Relaxed point defects in TmCuW2O8 (P2/c)

Each is one defect in a periodic cell, named by the atoms that it adds and removes. Nearby atoms may have rearranged, and its site needn't be the most stable one. Unless it was free, the lattice is the bulk crystal's, which may come from another functional.

One interstitial C atom (CCu8O64Tm8W16, charge +1, atomic moments summing to 1 μB), loosely relaxed in HSE06:
97
Lattice="0.5577 5.8457 9.8354 -0.5577 5.8457 -9.8354 -9.9564 5.8457 0.0703" pbc="T T T"
O -5.326 9.156 -8.647
C -8.84 11.251 -8.333
Tm -1.5 6.953 -7.39
Cu -9.363 10.04 -7.052
O -5.872 10.998 -6.253
O -0.873 5.21 -6.109
O -3.217 6.746 -6.052
O -3.033 9.393 -5.992
O -8.242 12.639 -5.997
O -0.607 8.214 -5.866
O -7.958 9.214 -5.94
O -5.556 8.156 -5.821
W -1.503 4.006 -4.958
W -6.463 9.837 -5.034
W -3.941 7.779 -4.789
W -8.948 13.698 -4.753
O -4.885 9.457 -3.961
O -9.831 9.426 -3.855
O -2.488 8.366 -3.795
O -7.134 10.932 -3.798
O -2.051 5.141 -3.675
O -7.437 8.249 -3.739
O -4.571 6.586 -3.629
O -9.615 12.519 -3.58
Cu -6.3 6.992 -2.497
Cu -1.392 7.122 -2.545
Tm -3.85 10.638 -2.453
Tm -8.835 10.765 -2.46
Cu -6.359 12.987 -2.489
Tm -3.783 4.722 -2.449
O -8.017 6.648 -1.304
O -3.052 6.552 -1.321
O -3.086 12.436 -1.255
O -7.993 12.472 -1.286
O -5.611 5.004 -1.228
O -0.331 2.258 -1.065
O -0.357 8.12 -1.05
O -5.52 10.857 -1.057
O -0.495 4.901 -1.026
O -5.297 8.215 -1.043
O -0.52 10.764 -1.012
O -5.256 14.072 -1.045
O -2.901 9.39 -0.899
O -7.836 9.46 -0.927
O -2.858 3.554 -0.828
O -7.98 15.243 -0.847
W -8.657 7.893 -0.231
W -3.799 7.642 -0.136
W -8.762 13.533 -0.064
W -6.168 3.835 -0.007
W -3.764 13.513 0.003
W -1.275 3.892 0.198
W -1.32 9.695 0.164
W -6.166 9.81 0.234
O -2.182 2.203 1.022
O -7.069 5.414 1.049
O -2.294 8.052 0.986
O -7.152 8.222 1.015
O -7.204 14.03 1.026
O -4.468 6.493 1.059
O -9.018 6.451 1.178
O 0.014 8.922 1.241
O -9.766 8.988 1.235
O -4.747 9.194 1.217
O -9.284 12.297 1.151
O -4.435 12.365 1.177
O -1.867 5.082 1.365
O -1.851 10.921 1.352
O -6.85 10.988 1.368
Cu -3.634 4.593 2.411
Tm -0.985 7.025 2.412
Tm -5.978 7.102 2.488
Cu -8.567 10.538 2.491
Cu -3.535 10.583 2.546
Tm -6.122 12.889 2.523
O -0.274 5.185 3.595
O -5.234 11.048 3.652
O -2.724 6.776 3.82
O -7.434 9.408 3.881
O -2.46 9.401 3.915
O -7.774 12.485 3.91
O -5.023 8.223 4.035
O -0.043 8.172 4.034
W -0.973 4.056 4.778
W -5.935 9.928 4.845
W -3.431 7.812 5.074
W -8.391 13.574 5.187
O -9.335 9.487 5.923
O -4.365 9.48 5.913
O -1.606 5.162 6.039
O -6.932 8.408 6.1
O -1.983 8.387 6.123
O -6.583 11.042 6.082
O -4.107 6.632 6.237
O -9.121 12.452 6.362
Cu -0.901 7.066 7.352
Tm -8.271 10.601 7.427

One interstitial C atom (CCu8O64Tm8W16), loosely relaxed in HSE06:
97
Lattice="0.5577 5.8457 9.8354 -0.5577 5.8457 -9.8354 -9.9564 5.8457 0.0703" pbc="T T T"
O -5.401 9.095 -8.577
Tm -1.554 6.995 -7.411
Cu -9.112 10.48 -7.356
O -0.826 5.132 -6.242
O -5.778 10.975 -6.182
O -3.262 6.696 -5.979
O -7.936 9.305 -5.999
O -3.028 9.324 -5.953
O -8.291 12.515 -5.954
O -0.615 8.136 -5.813
O -5.544 8.163 -5.753
W -1.511 3.99 -5.065
W -6.474 9.854 -4.981
W -3.957 7.749 -4.727
W -8.958 13.571 -4.677
O -9.868 9.427 -3.926
O -4.892 9.441 -3.91
O -2.137 5.095 -3.803
O -7.478 8.32 -3.761
O -7.167 10.971 -3.785
O -2.486 8.325 -3.743
O -4.628 6.582 -3.552
O -9.656 12.409 -3.517
Cu -6.38 7.025 -2.505
Cu -1.365 7.08 -2.471
Tm -3.796 4.738 -2.436
Tm -8.809 10.565 -2.387
Tm -3.85 10.628 -2.428
Cu -6.374 12.866 -2.402
O -8.041 6.504 -1.311
O -3.007 6.557 -1.276
O -5.671 10.764 -1.284
O -8.084 12.419 -1.25
O -3.087 12.413 -1.286
O -0.3 8.298 -1.149
O -0.647 10.902 -1.137
O -0.337 2.262 -1.046
O -0.526 4.894 -1.04
O -5.469 4.978 -1.029
O -5.274 8.104 -1.024
O -5.312 14.023 -0.999
O -2.89 3.516 -0.862
O -7.892 9.257 -0.928
O -2.915 9.396 -0.875
O -7.826 15.279 -0.892
W -8.747 7.589 -0.083
W -3.714 7.666 -0.079
W -3.795 13.501 -0.071
W -8.784 13.592 -0.099
W -6.167 9.617 0.041
W -1.275 9.823 0.14
W -1.27 3.836 0.186
W -6.241 3.918 0.172
O -2.253 2.227 1.021
O -7.155 7.941 0.953
O -2.148 8.117 0.977
O -7.233 13.991 1.007
O -9.341 6.413 1.143
O -6.577 11.296 1.119
O -9.481 12.503 1.106
O -9.732 15.139 1.144
O -4.327 6.551 1.173
O -4.806 9.175 1.205
O -4.352 12.362 1.185
O -9.867 8.961 1.297
O -1.922 10.969 1.334
O -1.89 5.036 1.359
O -6.839 5.092 1.368
C -7.518 10.508 1.355
Cu -3.593 4.6 2.467
Tm -6.042 6.942 2.502
Tm -1.11 6.918 2.485
Cu -3.621 10.523 2.459
Tm -5.991 13.052 2.496
Cu -8.681 10.338 2.725
O -0.286 5.123 3.64
O -5.311 11.012 3.64
O -2.789 6.671 3.85
O -2.467 9.321 3.838
O -7.693 12.555 3.828
O -0.054 8.145 3.96
O -5.051 8.168 4.036
O -7.465 9.298 3.958
W -0.972 3.968 4.837
W -5.937 9.858 4.84
W -3.444 7.774 5.089
W -8.395 13.607 5.083
O -4.344 9.458 5.906
O -9.332 9.401 5.955
O -1.583 5.114 6.057
O -6.924 8.266 6.125
O -1.954 8.316 6.059
O -6.593 10.933 6.105
O -9.063 12.433 6.241
O -4.11 6.619 6.266
Cu -0.83 7.096 7.334
Tm -8.32 10.593 7.436

One interstitial C atom (CCu8O64Tm8W16, charge -1, atomic moments summing to 0.7 μB), loosely relaxed in HSE06:
97
Lattice="0.5577 5.8457 9.8354 -0.5577 5.8457 -9.8354 -9.9564 5.8457 0.0703" pbc="T T T"
Cu -9.165 10.731 -7.39
Tm -1.779 6.998 -7.273
O -0.991 5.137 -6.163
O -2.925 9.1 -6.062
O -5.829 10.952 -6.14
O -3.454 6.531 -5.978
O -8.009 9.27 -5.995
O -0.561 8.047 -5.797
O -5.602 8.119 -5.819
O -8.243 12.348 -5.7
W -1.569 3.911 -5.026
W -6.53 9.785 -4.995
W -4.021 7.693 -4.722
W -8.97 13.517 -4.587
O -9.881 9.408 -3.954
O -4.883 9.391 -3.958
O -7.478 8.185 -3.8
O -2.498 8.167 -3.793
O -2.24 4.958 -3.74
O -7.211 10.785 -3.687
O -4.725 6.573 -3.532
O -9.694 12.406 -3.405
Tm -3.958 4.706 -2.406
Tm -3.886 10.575 -2.402
Cu -6.359 7.137 -2.33
Cu -1.432 7.055 -2.339
Tm -8.967 10.5 -2.309
Cu -6.35 12.856 -2.35
O -8.07 6.681 -1.278
O -3.025 12.466 -1.295
O -0.168 2.765 -1.231
O -3.142 6.56 -1.239
O -8.051 12.416 -1.215
O -5.631 5.151 -1.099
O -0.24 8.27 -1.065
O -5.148 8.428 -1.115
O -0.613 10.886 -1.149
O -5.537 11.078 -1.089
O -2.766 3.617 -0.964
O -0.616 5.306 -1.03
O -2.771 9.403 -0.949
O -7.677 9.491 -0.893
O -7.81 15.29 -0.88
W -3.728 7.79 -0.089
W -8.694 13.608 -0.064
W -3.687 13.628 -0.103
W -8.58 7.907 -0.042
W -6.156 3.961 0.141
W -1.189 4.026 0.086
W -1.213 9.828 0.162
W -6.098 9.946 0.199
O -0.024 0.873 0.678
O -2.141 2.345 0.948
O -2.099 8.126 0.951
O -6.904 8.283 0.976
O -7.044 13.991 0.96
O -4.62 3.483 1.085
O -9.634 9.337 1.146
O -4.562 9.481 1.073
O -4.413 12.554 1.117
O -4.471 6.811 1.195
O -9.338 12.567 1.238
O -9.649 15.211 1.175
O -1.944 10.943 1.345
O -6.709 5.065 1.4
O -1.896 5.086 1.364
O -6.877 11.029 1.387
C -8.859 6.606 1.479
Cu -3.588 4.629 2.515
Tm -6.265 6.939 2.536
Tm -1.122 6.897 2.474
Tm -6.103 12.807 2.52
Cu -8.535 10.419 2.569
Cu -3.568 10.481 2.59
O -0.285 5.062 3.631
O -5.32 10.919 3.636
O -2.803 6.543 3.834
O -2.486 9.193 3.823
O -7.8 12.447 3.845
O -7.428 9.139 3.856
O -5.054 8.067 3.999
O -0.079 8.116 3.951
W -0.936 3.89 4.804
W -5.957 9.748 4.82
W -3.458 7.665 5.063
W -8.435 13.566 5.09
O -4.349 9.378 5.859
O -1.691 4.965 5.996
O -1.954 8.172 6.016
O -9.313 9.418 5.968
O -6.632 10.867 6.033
O -6.91 8.253 6.156
O -4.144 6.54 6.262
O -9.149 12.445 6.281
Cu -0.753 7.206 7.499
Tm -8.274 10.684 7.468
O -4.582 8.392 8.692

One interstitial C atom (CCu8O64Tm8W16, charge -2), loosely relaxed in HSE06:
97
Lattice="0.5577 5.8457 9.8354 -0.5577 5.8457 -9.8354 -9.9564 5.8457 0.0703" pbc="T T T"
O -10.216 11.26 -8.426
Tm -1.621 6.887 -7.425
Cu -9.068 10.316 -7.108
O -5.857 11.001 -6.172
O -0.98 5.173 -6.072
O -3.291 6.725 -6.014
O -7.965 9.236 -6.004
O -8.446 12.468 -5.999
O -0.659 8.153 -5.874
O -3.034 9.367 -5.94
O -5.565 8.174 -5.825
W -1.582 3.938 -4.973
W -6.506 9.845 -4.982
W -3.974 7.792 -4.764
W -9.014 13.581 -4.702
O -9.864 9.42 -3.94
O -4.914 9.466 -3.932
O -7.463 8.255 -3.837
O -7.258 10.894 -3.762
O -2.22 4.999 -3.677
O -2.512 8.314 -3.747
O -4.685 6.619 -3.605
O -9.708 12.441 -3.532
Cu -6.269 7.202 -2.468
Tm -3.969 4.765 -2.41
Cu -1.445 7.067 -2.387
Tm -3.787 10.562 -2.394
Cu -6.323 12.823 -2.42
Tm -8.992 10.572 -2.333
O -7.928 6.774 -1.502
O -3.176 6.591 -1.288
O -8.035 12.447 -1.313
O -3.016 12.463 -1.292
O -0.259 2.719 -1.237
O -5.162 8.441 -1.163
O -5.662 5.033 -1.09
O -0.695 5.268 -1.105
O -0.602 10.772 -1.055
O -5.429 11.074 -1.073
O -0.299 8.163 -1.02
O -7.655 9.596 -1.009
O -2.877 3.62 -0.92
O -2.773 9.399 -0.869
O -7.908 15.266 -0.804
W -8.66 7.842 -0.124
W -3.794 7.765 -0.086
W -8.733 13.51 -0.064
W -3.716 13.619 -0.119
W -1.205 4.007 0.088
W -6.163 9.924 0.107
W -6.24 3.942 0.205
W -1.233 9.762 0.281
C -9.262 6.455 0.792
O -2.096 2.309 0.928
O -7.048 8.262 0.944
O -2.243 8.087 1.006
O -7.12 13.959 1.01
O -4.714 3.464 1.138
O -4.537 6.667 1.109
O -4.695 9.31 1.096
O -9.643 9.382 1.096
O -9.238 12.27 1.145
O -4.368 12.56 1.16
O -1.897 5.115 1.337
O -6.799 11.04 1.348
O -6.847 5.114 1.38
O -2.118 10.869 1.38
O -9.877 14.711 1.368
Tm -0.968 6.974 2.368
Cu -3.586 4.706 2.488
Tm -6.226 7.013 2.471
Cu -3.685 10.425 2.526
Cu -8.516 10.481 2.475
Tm -6.061 12.817 2.525
O -0.261 5.141 3.615
O -5.273 10.964 3.671
O -2.712 6.655 3.773
O -7.417 9.223 3.8
O -7.783 12.467 3.844
O -2.512 9.295 3.878
O -5.031 8.087 3.972
O -0.087 8.138 3.992
W -0.93 4.003 4.801
W -5.948 9.752 4.809
W -3.427 7.687 5.034
W -8.423 13.586 5.09
O -9.272 9.438 5.926
O -4.36 9.366 5.882
O -6.891 8.158 6.001
O -1.955 8.207 6.036
O -1.571 5.094 6.063
O -6.646 10.798 6.056
O -4.096 6.522 6.21
O -9.132 12.464 6.278
Cu -0.768 7.21 7.465
Tm -8.253 10.814 7.563
O -4.674 8.271 8.763

One interstitial C atom (CCu8O64Tm8W16, charge +4), loosely relaxed in HSE06:
97
Lattice="0.5577 5.8457 9.8354 -0.5577 5.8457 -9.8354 -9.9564 5.8457 0.0703" pbc="T T T"
Tm -1.594 6.746 -7.263
Cu -9.145 10.319 -7.296
O -0.816 5.003 -6.218
O -5.869 10.98 -6.246
O -3.377 6.649 -6.044
O -3.051 9.323 -6.019
O -8.434 12.38 -5.964
O -0.642 8.131 -5.881
O -5.614 8.181 -5.883
O -8.02 9.246 -5.946
W -1.542 3.895 -5.001
W -6.511 9.843 -5.04
W -4.017 7.793 -4.836
W -9.005 13.525 -4.716
O -4.927 9.455 -3.996
O -9.908 9.394 -3.857
O -2.228 5.027 -3.812
O -2.541 8.301 -3.83
O -7.151 10.972 -3.791
O -7.482 8.334 -3.729
O -4.76 6.674 -3.643
O -9.727 12.421 -3.505
Tm -4.028 4.941 -2.578
Cu -1.459 7.186 -2.51
Tm -3.843 10.534 -2.469
Tm -8.794 10.635 -2.486
Cu -6.368 12.796 -2.527
Cu -6.34 7.241 -2.447
O -8.029 6.591 -1.287
O -3.057 6.564 -1.306
O -8.028 12.476 -1.267
O -3.004 12.452 -1.275
O -0.263 8.217 -1.166
O -2.898 3.623 -1.093
O -5.199 8.315 -1.111
O -5.507 10.962 -1.104
O -5.567 4.989 -1.042
O -0.467 10.841 -0.992
O -5.343 13.945 -1.044
O -7.796 15.286 -0.954
O -0.249 2.654 -0.944
O -2.794 9.406 -0.918
O -7.778 9.481 -0.92
O -0.246 5.219 -0.682
W -8.58 7.808 -0.151
W -8.653 13.773 -0.229
W -3.767 7.692 -0.106
W -3.881 13.475 -0.115
W -1.564 3.72 0.085
W -1.261 9.741 0.149
W -6.187 3.943 0.241
W -6.131 9.865 0.156
C -9.614 11.102 0.552
O -2.161 8.04 0.925
O -7.062 8.165 0.923
O -2.113 2.235 1.004
O -7.151 13.989 1.023
O -4.639 3.402 1.081
O -4.502 6.631 1.11
O -4.659 9.303 1.098
O -9.306 12.232 1.075
O -4.43 12.372 1.126
O -2.036 4.999 1.23
O -9.385 6.955 1.17
O -9.54 10.011 1.198
O -9.732 14.846 1.202
O -6.841 10.975 1.335
O -6.937 5.08 1.37
O -1.88 10.869 1.366
Tm -1.128 7.04 2.538
Cu -3.569 10.364 2.533
Tm -6.101 12.747 2.539
Cu -3.572 4.772 2.566
Tm -6.188 6.979 2.552
Cu -8.352 10.615 3.124
O -0.343 5.17 3.594
O -5.254 10.901 3.634
O -2.782 6.536 3.803
O -7.343 9.076 3.775
O -2.403 9.149 3.773
O -7.76 12.433 3.921
O -4.99 8.056 3.996
O -0.008 8.108 3.999
W -0.97 3.967 4.754
W -5.905 9.723 4.803
W -3.414 7.661 5.058
W -8.394 13.598 5.146
O -9.29 9.408 5.866
O -4.313 9.352 5.857
O -6.922 8.17 6.033
O -1.9 8.201 5.993
O -6.582 10.813 6.044
O -1.557 5.039 6.063
O -4.069 6.532 6.261
O -9.11 12.479 6.356
Cu -0.889 6.935 7.278
Tm -8.318 10.656 7.34

One interstitial Al atom (AlCu8O64Tm8W16, charge +3), loosely relaxed in r2SCAN:
97
Lattice="0.5577 5.8457 9.8354 -0.5577 5.8457 -9.8354 -9.9564 5.8457 0.0703" pbc="T T T"
O -5.291 9.24 -8.664
Tm -1.853 6.754 -7.359
Cu -9.127 10.389 -7.318
O -0.794 5.059 -6.254
O -5.77 10.867 -6.192
O -0.541 8.172 -6.108
O -3.455 6.562 -5.97
O -3.067 9.276 -6.041
O -8.02 9.295 -5.94
O -5.619 8.108 -5.768
W -1.522 3.943 -5.033
W -6.51 9.776 -4.959
W -4.026 7.698 -4.692
W -8.992 13.568 -4.615
O -2.422 8.174 -3.879
O -9.896 9.394 -3.873
O -4.887 9.395 -3.88
O -2.196 5.073 -3.812
O -7.163 10.969 -3.769
O -7.491 8.27 -3.692
O -4.734 6.572 -3.493
O -9.713 12.352 -3.535
Cu -1.37 7.022 -2.458
Tm -3.873 4.71 -2.434
Cu -6.372 7.023 -2.407
Tm -8.801 10.554 -2.392
Tm -3.871 10.677 -2.437
Cu -6.346 12.885 -2.348
O -3.01 6.574 -1.376
O -7.991 6.509 -1.266
O -8.019 12.418 -1.282
O -2.999 12.486 -1.341
O -0.252 8.283 -1.187
O -0.278 2.335 -1.096
O -5.551 5.077 -1.058
O -5.569 10.88 -1.054
O -0.59 10.979 -1.103
O -0.513 5.015 -1.049
O -5.322 8.174 -0.987
O -2.861 9.396 -0.991
O -2.805 3.619 -0.861
O -7.805 15.245 -0.927
O -7.799 9.312 -0.847
W -8.708 7.723 -0.184
W -3.719 7.698 -0.175
W -8.726 13.576 -0.091
W -3.71 13.597 -0.118
W -1.24 9.785 0.09
W -6.223 3.948 0.165
W -1.223 3.974 0.221
W -6.167 9.802 0.237
O -2.125 8.111 0.896
O -2.079 2.271 0.977
O -7.131 13.95 0.973
O -4.285 6.561 1.105
O -4.326 12.447 1.119
O -9.684 15.152 1.135
O -7.205 8.173 1.239
O -4.679 9.274 1.173
O -9.426 12.501 1.188
O -9.59 9.368 1.3
O -1.982 10.87 1.324
O -6.952 5.063 1.387
O -1.932 5.108 1.392
O -9.316 6.878 1.37
O -6.881 10.991 1.377
Cu -3.599 4.545 2.467
Tm -5.891 6.756 2.493
Tm -1.201 7.014 2.499
Al -8.572 8.313 2.52
Cu -3.596 10.392 2.499
Cu -8.585 11.095 2.483
Tm -5.997 12.856 2.472
O -0.306 5.146 3.588
O -5.259 10.956 3.581
O -7.829 6.874 3.666
O -7.549 9.358 3.745
O -2.455 9.233 3.794
O -7.73 12.484 3.845
O -2.868 6.594 3.851
O -5.108 8.116 3.993
O -0.057 8.099 3.992
W -1.017 3.955 4.725
W -5.966 9.819 4.748
W -3.477 7.749 5.087
W -8.418 13.565 5.121
O -4.382 9.462 5.83
O -9.343 9.311 5.881
O -1.617 5.033 6.016
O -6.676 10.856 6.021
O -6.908 8.172 6.068
O -1.972 8.259 6.068
O -4.192 6.638 6.309
O -9.128 12.416 6.317
Cu -0.838 7.039 7.324
Tm -8.349 10.555 7.429
O -4.655 8.266 8.736

One interstitial Al atom (AlCu8O64Tm8W16, charge +1, atomic moments summing to 1.9 μB), loosely relaxed in r2SCAN:
97
Lattice="0.5577 5.8457 9.8354 -0.5577 5.8457 -9.8354 -9.9564 5.8457 0.0703" pbc="T T T"
Tm -1.737 6.928 -7.314
Cu -9.132 10.505 -7.269
O -0.86 5.047 -6.283
O -5.84 10.904 -6.259
O -3.016 9.152 -6.058
O -3.42 6.476 -5.995
O -8.032 9.191 -6.025
O -5.628 8.05 -5.877
O -0.604 8.063 -5.855
O -8.361 12.333 -5.937
W -1.57 3.882 -5.1
W -6.523 9.753 -5.061
W -4.039 7.668 -4.786
W -8.953 13.512 -4.706
O -9.913 9.336 -3.965
O -4.912 9.38 -4.01
O -2.189 4.986 -3.82
O -7.48 8.187 -3.786
O -2.515 8.172 -3.81
O -7.189 10.862 -3.808
O -4.77 6.592 -3.535
O -9.75 12.448 -3.473
Tm -8.964 10.591 -2.572
Tm -3.916 10.536 -2.462
Tm -3.885 4.789 -2.448
Cu -6.367 7.088 -2.37
Cu -1.387 7.11 -2.427
Cu -6.417 12.77 -2.308
O -3.064 12.412 -1.355
O -2.989 6.597 -1.301
O -8.035 6.711 -1.281
O -0.24 8.393 -1.212
O -5.619 11.016 -1.194
O -5.555 5.137 -1.067
O -5.119 8.358 -1.149
O -8.111 12.379 -1.07
O -0.327 2.432 -1.041
O -2.887 3.546 -0.985
O -0.559 11.053 -1.034
O -0.315 5.103 -0.923
O -2.783 9.457 -0.935
O -7.947 9.645 -0.864
O -7.798 15.325 -0.931
W -3.792 13.544 -0.167
W -3.685 7.73 -0.071
W -8.744 13.811 -0.076
W -8.725 7.831 -0.041
W -6.054 9.79 0.072
W -1.259 9.883 0.128
W -1.359 3.899 0.191
W -6.171 4.016 0.199
Al -8.717 10.98 0.282
O -2.074 8.112 0.928
O -7.042 8.181 0.909
O -2.191 2.227 0.954
O -7.125 14.055 1.005
O -4.677 3.491 1.125
O -4.433 6.645 1.138
O -9.38 12.48 1.149
O -4.457 12.455 1.101
O -9.379 6.779 1.248
O -4.586 9.314 1.155
O -9.494 9.555 1.16
O -7.109 11.018 1.222
O -9.674 15.143 1.182
O -6.958 5.125 1.386
O -2.013 5.054 1.392
O -1.97 10.95 1.374
Tm -6.159 12.705 2.444
Tm -1.141 6.878 2.471
Tm -6.162 6.967 2.504
Cu -3.611 10.481 2.531
Cu -3.612 4.599 2.562
Cu -8.476 10.496 2.99
O -0.333 5.062 3.614
O -5.304 10.867 3.607
O -2.807 6.495 3.835
O -7.397 9.095 3.841
O -2.497 9.186 3.762
O -7.826 12.332 3.843
O -0.068 8.069 3.912
O -5.026 8.047 4.006
W -0.981 3.875 4.804
W -5.915 9.725 4.853
W -3.443 7.633 5.073
W -8.428 13.522 5.077
O -9.282 9.392 5.908
O -4.312 9.377 5.884
O -1.915 8.157 5.999
O -1.632 4.979 6.061
O -6.874 8.122 6.106
O -6.637 10.832 6.068
O -4.168 6.529 6.279
O -9.178 12.439 6.315
Cu -0.83 7.067 7.407
Tm -8.344 10.67 7.42
O -4.75 8.26 8.752

One interstitial Al atom (AlCu8O64Tm8W16, charge +2, atomic moments summing to 1 μB), loosely relaxed in r2SCAN:
97
Lattice="0.5577 5.8457 9.8354 -0.5577 5.8457 -9.8354 -9.9564 5.8457 0.0703" pbc="T T T"
Tm -1.706 6.933 -7.312
Cu -9.125 10.496 -7.265
O -0.851 5.056 -6.281
O -5.83 10.924 -6.258
O -3.007 9.177 -6.056
O -3.407 6.501 -6.002
O -8.007 9.2 -6.027
O -5.609 8.078 -5.872
O -0.596 8.083 -5.857
O -8.374 12.33 -5.927
W -1.559 3.894 -5.098
W -6.505 9.771 -5.059
W -4.02 7.685 -4.781
W -8.956 13.515 -4.697
O -9.904 9.354 -3.96
O -4.899 9.393 -4.002
O -2.19 4.993 -3.822
O -7.477 8.214 -3.774
O -2.502 8.188 -3.811
O -7.162 10.886 -3.802
O -4.758 6.602 -3.54
O -9.747 12.448 -3.465
Tm -8.918 10.601 -2.579
Tm -3.902 4.787 -2.469
Tm -3.904 10.57 -2.473
Cu -6.363 7.098 -2.395
Cu -1.39 7.133 -2.444
Cu -6.396 12.782 -2.306
O -2.99 6.598 -1.312
O -8.008 6.689 -1.286
O -3.045 12.44 -1.333
O -0.243 8.38 -1.203
O -5.603 11.007 -1.156
O -0.301 2.426 -1.063
O -5.551 5.132 -1.065
O -5.171 8.368 -1.13
O -2.85 3.581 -0.992
O -0.555 11.039 -1.044
O -8.122 12.342 -1.048
O -0.349 5.086 -0.942
O -2.801 9.467 -0.942
O -7.789 15.316 -0.937
O -7.926 9.636 -0.845
W -3.685 7.745 -0.116
W -8.718 7.802 -0.063
W -3.772 13.564 -0.139
W -8.747 13.812 -0.073
W -6.068 9.804 0.113
W -1.26 9.89 0.133
W -1.352 3.928 0.167
W -6.171 4.016 0.198
Al -8.712 10.997 0.299
O -2.099 8.128 0.916
O -7.039 8.191 0.912
O -2.143 2.26 0.956
O -7.119 14.046 1.004
O -4.659 3.505 1.124
O -4.453 6.711 1.117
O -4.607 9.412 1.147
O -4.451 12.471 1.113
O -9.363 6.756 1.231
O -9.546 9.53 1.15
O -7.09 10.992 1.23
O -9.381 12.468 1.162
O -9.685 15.148 1.186
O -6.954 5.121 1.386
O -2.006 5.085 1.36
O -1.97 10.969 1.366
Tm -1.142 6.924 2.474
Tm -6.177 6.958 2.522
Tm -6.142 12.762 2.482
Cu -3.596 4.628 2.554
Cu -3.597 10.51 2.552
Cu -8.458 10.544 3.073
O -0.334 5.098 3.611
O -5.301 10.89 3.603
O -2.811 6.496 3.823
O -7.386 9.091 3.827
O -2.48 9.188 3.752
O -7.814 12.35 3.849
O -0.053 8.084 3.919
O -5.019 8.058 3.991
W -0.969 3.898 4.792
W -5.909 9.731 4.837
W -3.438 7.639 5.063
W -8.422 13.539 5.09
O -9.276 9.4 5.904
O -4.313 9.378 5.87
O -1.913 8.16 5.991
O -1.618 4.993 6.058
O -6.875 8.13 6.101
O -6.624 10.835 6.057
O -4.165 6.545 6.281
O -9.163 12.445 6.318
Cu -0.829 7.062 7.396
Tm -8.33 10.659 7.414
O -4.722 8.257 8.759

One interstitial Al atom (AlCu8O64Tm8W16, charge +3), relaxed in HSE06:
97
Lattice="0.5577 5.8457 9.8354 -0.5577 5.8457 -9.8354 -9.9564 5.8457 0.0703" pbc="T T T"
O -5.311 9.219 -8.671
Tm -1.855 6.758 -7.358
Cu -9.128 10.365 -7.317
O -0.834 5.076 -6.224
O -5.803 10.89 -6.16
O -3.461 6.581 -5.972
O -3.062 9.261 -6.03
O -8.008 9.289 -5.918
O -5.619 8.117 -5.759
W -1.523 3.94 -5.027
W -6.509 9.777 -4.952
W -4.031 7.696 -4.692
W -9 13.57 -4.63
O -2.439 8.183 -3.895
O -9.904 9.385 -3.873
O -4.894 9.384 -3.88
O -2.201 5.05 -3.813
O -7.153 10.945 -3.755
O -7.508 8.291 -3.694
O -9.677 12.327 -3.58
O -4.703 6.555 -3.511
Cu -1.369 7.044 -2.458
Tm -3.874 4.695 -2.434
Cu -6.377 7.041 -2.406
Tm -8.797 10.543 -2.394
Tm -3.872 10.675 -2.437
Cu -6.35 12.907 -2.342
O -3.043 6.558 -1.358
O -8.061 12.4 -1.259
O -3.029 12.473 -1.313
O -8.03 6.482 -1.219
O -0.234 8.304 -1.183
O -0.26 2.341 -1.058
O -5.545 5.056 -1.056
O -0.6 10.955 -1.117
O -0.508 4.983 -1.046
O -5.307 8.183 -0.972
O -2.853 9.387 -0.99
O -5.56 10.862 -1.05
O -7.796 15.235 -0.928
O -2.799 3.615 -0.846
O -7.781 9.3 -0.837
W -8.7 7.726 -0.168
W -3.714 7.699 -0.176
W -8.73 13.578 -0.094
W -3.705 13.601 -0.112
W -1.239 9.786 0.08
W -6.221 3.944 0.159
W -1.219 3.972 0.228
W -6.156 9.8 0.236
O -2.125 8.122 0.887
O -2.078 2.28 0.975
O -7.139 13.954 0.962
O -4.279 6.586 1.107
O -4.321 12.468 1.123
O -9.694 15.148 1.112
O -7.209 8.182 1.238
O -4.682 9.263 1.16
O -9.44 12.529 1.175
O -9.589 9.36 1.288
O -1.947 10.894 1.291
O -6.912 5.079 1.357
O -1.894 5.131 1.368
O -9.31 6.893 1.381
O -6.848 10.992 1.359
Cu -3.602 4.524 2.461
Tm -5.89 6.758 2.491
Tm -1.201 7.027 2.503
Al -8.571 8.321 2.519
Cu -3.586 10.368 2.505
Cu -8.584 11.097 2.488
Tm -5.998 12.869 2.468
O -0.339 5.147 3.606
O -5.295 10.976 3.602
O 0.022 2.335 3.728
O -7.834 6.89 3.656
O -2.874 6.617 3.847
O -2.432 9.213 3.8
O -7.553 9.353 3.755
O -7.713 12.513 3.861
O -5.109 8.125 3.993
O -0.049 8.105 4.003
W -1.029 3.953 4.726
W -5.97 9.816 4.74
W -3.484 7.754 5.082
W -8.415 13.569 5.127
O -4.388 9.459 5.814
O -9.361 9.299 5.871
O -1.626 5.015 6.013
O -6.926 8.177 6.029
O -6.682 10.823 6.016
O -1.995 8.278 6.057
O -4.163 6.627 6.281
O -9.087 12.397 6.297
Cu -0.837 7.063 7.318
Tm -8.353 10.541 7.431
O -4.633 8.284 8.746
